Relaxed structures: In0.5625Al0.0625Ga0.375As/AlAs0.75Sb0.25 on InP(001)

Each layer is strained to the substrate's lattice, and an alloy is one quasirandom cell.

A superlattice of the two layers (Al26As42Ga7In15Sb6), relaxed in r2SCAN:
96
Lattice="8.3226 0 0 0 8.3226 0 0 0 34.7917" pbc="T T T"
In 8.29 4.135 0.598
In 0.001 0.029 0.713
Al 4.183 4.029 0.703
In 4.156 0.104 0.804
As 2.149 4.126 2.06
As 6.168 4.045 2.158
As 2.051 0.009 2.31
As 6.266 0.106 2.345
Ga 6.251 2.142 3.719
In 2.094 6.148 3.723
In 6.228 6.177 3.712
In 2.063 2.154 3.765
As 4.275 2.183 5.182
As 8.201 2.192 5.211
As 4.164 6.133 5.303
As 8.318 6.127 5.285
In 4.199 0.034 6.684
In 8.281 0.022 6.706
Ga 4.201 4.12 6.69
Ga 8.282 4.133 6.703
As 2.085 4.058 8.008
As 6.238 4.159 8.12
As 2.095 0.1 8.206
As 6.223 8.314 8.316
Ga 2.099 2.139 9.548
Ga 6.229 2.134 9.56
In 2.105 6.183 9.573
Ga 6.227 6.18 9.576
As 0.001 2.122 10.867
As 4.167 2.208 10.948
As 8.215 6.214 10.984
As 4.279 6.118 11.066
In 4.214 0.038 12.435
In 8.262 0.047 12.451
Al 4.201 4.125 12.503
In 8.287 4.125 12.533
As 2.192 4.163 13.911
As 2.083 8.315 13.912
As 6.133 4.043 14.039
As 6.23 0.11 14.095
In 2.115 2.064 15.467
Ga 6.208 2.09 15.541
In 6.22 6.224 15.516
In 2.104 6.254 15.484
As 8.251 2.075 16.93
As 4.233 2.06 17.029
As 0.014 6.251 17.057
As 4.148 6.264 17.111
Al 0.068 4.121 18.301
Al 4.182 0.017 18.443
Al 8.305 0.044 18.359
Al 4.087 4.145 18.363
As 2.052 0.043 19.73
As 2.052 4.119 19.745
As 6.277 0.032 19.814
Sb 6.266 4.146 19.834
Al 1.988 6.25 21.04
Al 2.066 2.071 21.163
Al 6.367 6.356 21.245
Al 6.255 1.984 21.33
As 0.062 2.065 22.623
As 4.099 2.061 22.603
As 0.088 6.262 22.612
Sb 4.108 6.258 22.594
Al 0.13 0.005 23.999
Al 0.112 4.159 23.977
Al 4.029 0.099 24.077
Al 4.046 4.06 24.051
As 2.058 0.018 25.511
Sb 6.258 0.016 25.486
As 2.059 4.148 25.504
Sb 6.259 4.149 25.486
Al 2.062 2.068 26.886
Al 2.077 6.26 26.864
Al 6.259 2.083 27.085
Al 6.242 6.244 27.059
As 0.065 2.063 28.341
As 4.098 2.069 28.325
As 0.061 6.267 28.332
As 4.098 6.261 28.318
Al 0.127 4.156 29.641
Al 0.041 0.016 29.736
Al 4.121 0.001 29.718
Al 4.029 4.169 29.652
As 2.089 0.011 31.139
As 6.236 0.027 31.056
As 2.068 4.157 31.136
Sb 6.248 4.158 31.063
Al 2.095 2.081 32.521
Al 2.015 6.249 32.483
Al 6.325 6.358 32.494
Al 6.221 1.991 32.559
As 0.005 2.039 33.834
As 4.151 2.133 33.933
As 0.002 6.286 33.886
Sb 4.179 6.186 33.995
